Relaxed structures from a DFT study of these cases:
- interstitial O in Rh2Si (Pnma)
- off-center O on Si's site in Rh2Si (Pnma)
- off-center O on Rh's site in Rh2Si (Pnma)

They can include metastable forms and reference structures, such as a clean host or a free molecule. Learned potentials proposed many of the starting structures, and made any amorphous part.

A periodic cell (ORh127Si64), relaxed in r2SCAN:
192
Lattice="0 0 -14.7212 -10.9203 -7.8517 -7.3606 -10.9203 7.8517 7.3606" pbc="T T T"
Rh -11.034 -6.827 -20.648
Si -12.428 -4.909 -19.184
Si -6.969 -4.9 -19.164
Rh -10.05 -4.902 -18.906
Rh -11.789 -6.873 -17.892
Rh -13.515 -4.911 -16.964
Rh -8.059 -4.899 -16.947
Rh -10.795 -4.914 -16.165
Si -12.145 -6.875 -15.505
Si -17.6 -2.944 -15.498
Si -12.142 -2.944 -15.496
Si -6.725 -2.944 -15.501
Rh -14.515 -2.944 -15.239
Rh -9.089 -2.944 -15.229
Rh -12.787 -4.91 -14.201
Rh -7.374 -4.91 -14.18
Rh -18.257 -0.983 -14.2
Rh -12.787 -0.979 -14.201
Rh -7.374 -0.978 -14.18
Rh -1.802 -0.978 -14.218
Si -9.732 -4.913 -13.943
Si -15.159 -0.982 -13.937
Si -9.732 -0.975 -13.943
Si -4.157 -1.018 -13.929
Rh -5.54 -2.944 -13.396
Rh -11.063 -6.874 -13.279
Rh -16.525 -2.944 -13.282
Rh -11.071 -2.944 -13.266
Rh -16.514 0.979 -13.279
Rh -11.063 0.985 -13.279
Rh -5.6 0.968 -13.288
Rh -13.797 -2.944 -12.475
Rh -8.33 -2.944 -12.476
Rh -19.25 0.991 -12.485
Rh -13.79 0.981 -12.468
Rh -8.335 0.998 -12.48
Rh -2.865 0.965 -12.492
Si -12.425 -4.9 -11.823
Si -6.973 -4.908 -11.82
Si -17.898 -0.98 -11.822
Si -12.425 -0.989 -11.823
Si -6.973 -0.98 -11.82
Si -1.526 -0.989 -11.829
Si -12.414 2.944 -11.834
Si -6.964 2.945 -11.825
Rh -10.042 -4.91 -11.554
Rh -15.522 -0.984 -11.555
Rh -10.042 -0.979 -11.554
Rh -4.597 -0.992 -11.571
Rh -4.591 2.938 -11.563
Rh -10.052 2.953 -11.558
Rh -15.512 2.934 -11.518
Rh -11.767 -6.844 -10.531
Rh -17.257 -2.944 -10.523
Rh -11.777 -2.944 -10.521
Rh -6.315 -2.944 -10.537
Rh -17.276 0.974 -10.524
Rh -11.767 0.955 -10.531
Rh -6.325 0.978 -10.528
Si -14.883 -2.944 -10.255
Si -9.4 -2.944 -10.258
Si -20.332 0.977 -10.268
Si -9.402 0.99 -10.257
Si -3.952 0.974 -10.266
Si -14.908 0.955 -10.237
Rh -13.508 -4.9 -9.599
Rh -8.039 -4.902 -9.594
Rh -18.983 -0.989 -9.601
Rh -13.508 -0.989 -9.599
Rh -8.039 -0.987 -9.594
Rh -2.594 -0.984 -9.606
Rh -13.442 2.827 -9.628
Rh -8.043 2.946 -9.597
Rh -10.767 -4.901 -8.797
Rh -16.243 -0.976 -8.798
Rh -10.767 -0.988 -8.797
Rh -5.317 -0.976 -8.807
Rh -10.765 2.939 -8.81
Rh -5.32 2.943 -8.798
O -14.266 4.907 -8.798
Rh -16.266 2.9 -8.692
Si -12.136 -6.857 -8.152
Si -12.136 0.968 -8.152
Si -12.57 4.907 -8.198
Si -17.61 -2.944 -8.143
Si -12.137 -2.944 -8.138
Si -6.661 -2.944 -8.148
Si -17.612 0.987 -8.136
Si -6.671 0.982 -8.136
Rh -14.517 -2.944 -7.877
Rh -9.04 -2.944 -7.871
Rh -19.989 0.972 -7.884
Rh -14.507 0.976 -7.858
Rh -9.044 0.977 -7.88
Rh -3.596 0.981 -7.877
Rh -9.054 4.907 -7.874
Rh -12.722 2.941 -6.857
Rh -12.783 -4.898 -6.842
Rh -7.306 -4.902 -6.838
Rh -18.248 -0.981 -6.847
Rh -12.783 -0.991 -6.842
Rh -7.306 -0.987 -6.838
Rh -1.87 -0.982 -6.846
Rh -7.337 2.946 -6.84
Si -9.681 -4.897 -6.574
Si -15.16 -0.983 -6.578
Si -9.681 -0.991 -6.574
Si -4.245 -0.981 -6.565
Si -9.725 2.948 -6.6
Si -4.239 2.944 -6.577
Si -15.078 2.981 -6.568
Si -9.725 6.867 -6.6
Rh -16.524 -2.944 -5.922
Rh -11.054 -2.944 -5.914
Rh -5.593 -2.944 -5.897
Rh -11.034 0.938 -5.926
Rh -16.521 0.995 -5.927
Rh -5.594 0.984 -5.918
Rh -11.077 4.907 -5.933
Rh -13.821 4.907 -5.216
Rh -13.792 -2.944 -5.121
Rh -8.319 -2.944 -5.108
Rh -19.255 0.965 -5.119
Rh -13.785 0.998 -5.132
Rh -8.329 0.972 -5.125
Rh -2.87 0.981 -5.107
Rh -8.341 4.907 -5.124
Si -17.884 -0.982 -4.464
Si -12.428 -0.979 -4.462
Si -1.494 -0.981 -4.473
Si -6.978 2.943 -4.461
Si -12.446 2.952 -4.468
Si -6.969 -0.989 -4.443
Rh -15.511 -0.975 -4.202
Rh -10.05 -0.987 -4.185
Rh -4.592 -0.971 -4.158
Rh -10.067 2.944 -4.214
Rh -4.602 2.947 -4.194
Rh -15.517 2.955 -4.211
Rh -10.067 6.87 -4.214
Rh -17.241 -2.944 -3.162
Rh -11.794 -2.944 -3.162
Rh -17.245 0.984 -3.167
Rh -11.789 0.984 -3.171
Rh -6.356 0.989 -3.164
Rh -11.803 4.907 -3.196
Rh -6.31 -2.944 -3.114
Si -14.869 -2.944 -2.902
Si -9.419 -2.944 -2.894
Si -20.322 0.973 -2.896
Si -14.873 0.989 -2.905
Si -9.411 0.986 -2.907
Si -3.988 1.008 -2.876
Si -14.85 4.907 -2.934
Si -9.427 4.907 -2.905
Rh -2.522 -0.864 -2.267
Rh -18.963 -0.983 -2.237
Rh -13.515 -0.977 -2.242
Rh -8.059 -0.989 -2.226
Rh -13.515 2.947 -2.245
Rh -8.063 2.952 -2.24
Rh -10.791 2.956 -1.454
Rh -10.791 6.859 -1.454
Rh -16.241 -0.981 -1.438
Rh -10.795 -0.975 -1.444
Rh -16.237 2.939 -1.447
Rh -5.322 2.939 -1.438
Rh -5.346 -0.937 -1.332
Si -17.592 0.98 -0.776
Si -12.145 0.986 -0.783
Si -6.692 0.976 -0.776
Si -12.157 4.907 -0.792
Rh -19.965 0.986 -0.519
Rh -14.516 0.982 -0.517
Rh -9.069 0.991 -0.523
Rh -3.587 0.987 -0.498
Rh -14.532 4.907 -0.525
Rh -9.066 4.907 -0.514
Rh -12.791 2.945 0.514
Rh -7.327 2.944 0.513
Si -15.165 2.944 0.795
Si -9.705 2.946 0.775
Si -4.24 2.946 0.782
Si -9.705 6.869 0.775
Rh -11.069 4.907 1.445
Rh -13.787 4.907 2.242
Rh -8.328 4.907 2.242
Rh -10.052 6.861 3.163
Rh -11.773 4.907 4.225
Si -14.905 4.907 4.356
Si -9.412 4.907 4.479
Rh -10.765 6.875 5.912

A periodic cell (ORh127Si64), relaxed in r2SCAN:
192
Lattice="0 0 -14.7212 -10.9203 -7.8517 -7.3606 -10.9203 7.8517 7.3606" pbc="T T T"
Rh -11.04 -6.835 -20.66
Si -12.428 -4.91 -19.187
Si -6.994 -4.913 -19.172
Rh -10.049 -4.905 -18.912
Rh -11.791 -6.873 -17.895
Rh -13.514 -4.912 -16.964
Rh -8.064 -4.907 -16.945
Rh -10.796 -4.917 -16.167
O -3.672 -2.429 -16.185
Si -12.148 -6.876 -15.507
Si -6.74 -2.955 -15.506
Si -17.613 -2.945 -15.506
Si -12.138 -2.943 -15.498
Rh -14.511 -2.944 -15.241
Rh -9.096 -2.942 -15.233
Rh -12.785 -4.909 -14.203
Rh -7.369 -4.908 -14.184
Rh -18.248 -0.989 -14.203
Rh -12.786 -0.979 -14.203
Rh -7.364 -0.976 -14.187
Rh -1.809 -0.994 -14.218
Si -9.731 -4.912 -13.947
Si -15.16 -0.985 -13.942
Si -9.726 -0.974 -13.938
Si -4.171 -1.012 -13.886
Rh -5.566 -2.937 -13.364
Rh -11.065 -6.874 -13.279
Rh -16.522 -2.944 -13.281
Rh -11.073 -2.944 -13.268
Rh -16.519 0.97 -13.285
Rh -11.065 0.987 -13.279
Rh -5.61 0.97 -13.266
Rh -13.795 -2.945 -12.48
Rh -8.333 -2.935 -12.477
Rh -19.254 0.984 -12.488
Rh -13.79 0.978 -12.475
Rh -8.342 0.995 -12.476
Rh -2.872 0.962 -12.491
Si -12.421 -4.9 -11.823
Si -6.972 -4.905 -11.822
Si -17.891 -0.982 -11.821
Si -12.436 -0.985 -11.816
Si -6.981 -0.976 -11.819
Si -1.52 -0.988 -11.833
Si -12.439 2.947 -11.807
Si -6.966 2.945 -11.822
Rh -10.037 -4.903 -11.56
Rh -15.515 -0.981 -11.554
Rh -10.057 -0.978 -11.553
Rh -15.537 2.908 -11.554
Rh -4.592 2.941 -11.561
Rh -10.066 2.954 -11.553
Rh -4.609 -0.985 -11.546
Rh -11.76 -6.845 -10.535
Rh -17.247 -2.945 -10.521
Rh -11.787 -2.946 -10.518
Rh -6.318 -2.944 -10.533
Rh -17.273 0.967 -10.525
Rh -11.781 0.975 -10.525
Rh -6.331 0.985 -10.518
Si -14.873 -2.942 -10.257
Si -9.41 -2.942 -10.258
Si -20.333 0.977 -10.263
Si -9.408 0.986 -10.258
Si -3.954 0.98 -10.264
Si -14.891 0.974 -10.243
Rh -13.51 -4.911 -9.594
Rh -8.039 -4.897 -9.598
Rh -18.979 -0.992 -9.597
Rh -13.51 -0.979 -9.595
Rh -8.046 -0.986 -9.597
Rh -2.594 -0.98 -9.603
Rh -13.513 2.919 -9.587
Rh -8.05 2.955 -9.599
Rh -10.772 -4.906 -8.797
Rh -16.239 -0.969 -8.798
Rh -10.772 -0.984 -8.795
Rh -5.322 -0.978 -8.799
Rh -10.77 2.919 -8.807
Rh -5.322 2.949 -8.8
Rh -16.26 2.93 -8.725
Si -12.169 -6.869 -8.164
Si -17.606 -2.945 -8.143
Si -12.141 -2.948 -8.136
Si -6.668 -2.942 -8.148
Si -17.611 0.99 -8.139
Si -12.138 0.972 -8.139
Si -6.668 0.985 -8.13
Si -12.085 4.9 -8.108
Rh -14.518 -2.943 -7.878
Rh -9.047 -2.943 -7.875
Rh -19.989 0.97 -7.881
Rh -14.502 0.996 -7.867
Rh -9.041 0.977 -7.879
Rh -3.601 0.982 -7.876
Rh -9.08 4.906 -7.867
Rh -12.752 2.97 -6.873
Rh -12.794 -4.909 -6.845
Rh -7.305 -4.902 -6.844
Rh -18.245 -0.981 -6.846
Rh -12.787 -0.986 -6.841
Rh -7.314 -0.982 -6.836
Rh -1.873 -0.982 -6.845
Rh -7.327 2.949 -6.838
Si -9.682 -4.901 -6.579
Si -15.163 -0.976 -6.586
Si -9.69 -0.984 -6.574
Si -4.245 -0.981 -6.565
Si -9.696 2.937 -6.576
Si -4.239 2.948 -6.58
Si -15.093 3.029 -6.608
Si -9.696 6.883 -6.578
Rh -16.522 -2.943 -5.922
Rh -11.061 -2.949 -5.919
Rh -5.597 -2.938 -5.906
Rh -16.516 1.001 -5.936
Rh -11.043 0.962 -5.928
Rh -5.594 0.987 -5.911
Rh -11.062 4.906 -5.892
Rh -13.835 4.917 -5.2
Rh -13.792 -2.946 -5.124
Rh -8.334 -2.941 -5.127
Rh -19.254 0.968 -5.125
Rh -13.784 1.003 -5.14
Rh -8.326 0.974 -5.11
Rh -2.869 0.982 -5.12
Rh -8.334 4.905 -5.113
Si -17.881 -0.981 -4.467
Si -12.437 -0.977 -4.461
Si -1.495 -0.975 -4.474
Si -6.968 2.935 -4.452
Si -12.446 2.957 -4.477
Si -6.953 -0.984 -4.449
Rh -15.506 -0.971 -4.208
Rh -10.061 -0.985 -4.192
Rh -4.574 -0.992 -4.165
Rh -10.065 2.94 -4.197
Rh -4.595 2.948 -4.196
Rh -15.519 2.953 -4.221
Rh -10.063 6.873 -4.201
Rh -6.349 -2.955 -3.154
Rh -17.238 -2.942 -3.168
Rh -11.793 -2.945 -3.163
Rh -17.245 0.984 -3.172
Rh -11.797 0.987 -3.172
Rh -11.809 4.908 -3.182
Rh -6.324 0.978 -3.147
Si -14.867 -2.941 -2.905
Si -9.416 -2.942 -2.903
Si -20.311 0.984 -2.904
Si -14.87 0.992 -2.912
Si -9.42 0.98 -2.899
Si -3.955 1 -2.9
Si -14.853 4.904 -2.928
Si -9.43 4.906 -2.898
Rh -2.495 -0.875 -2.257
Rh -18.959 -0.988 -2.239
Rh -13.513 -0.978 -2.242
Rh -8.059 -0.986 -2.232
Rh -13.517 2.947 -2.245
Rh -8.055 2.945 -2.24
Rh -16.237 2.942 -1.455
Rh -16.238 -0.984 -1.445
Rh -10.792 -0.969 -1.445
Rh -5.343 -1.017 -1.368
Rh -10.789 2.95 -1.444
Rh -5.32 2.946 -1.438
Rh -10.79 6.859 -1.447
Si -17.584 0.979 -0.782
Si -12.147 0.986 -0.783
Si -6.668 0.97 -0.766
Si -12.152 4.905 -0.782
Rh -19.95 0.991 -0.524
Rh -14.518 0.981 -0.522
Rh -9.058 0.986 -0.521
Rh -3.621 0.962 -0.5
Rh -14.527 4.908 -0.522
Rh -9.061 4.903 -0.513
Rh -12.792 2.944 0.52
Rh -7.322 2.94 0.516
Si -15.169 2.943 0.777
Si -9.7 2.944 0.783
Si -4.248 2.941 0.78
Si -9.702 6.864 0.78
Rh -11.072 4.908 1.448
Rh -13.79 4.895 2.243
Rh -8.331 4.904 2.24
Rh -10.049 6.863 3.165
Rh -11.801 4.92 4.233
Si -14.917 4.822 4.383
Si -9.415 4.909 4.467
Rh -10.745 6.897 5.916
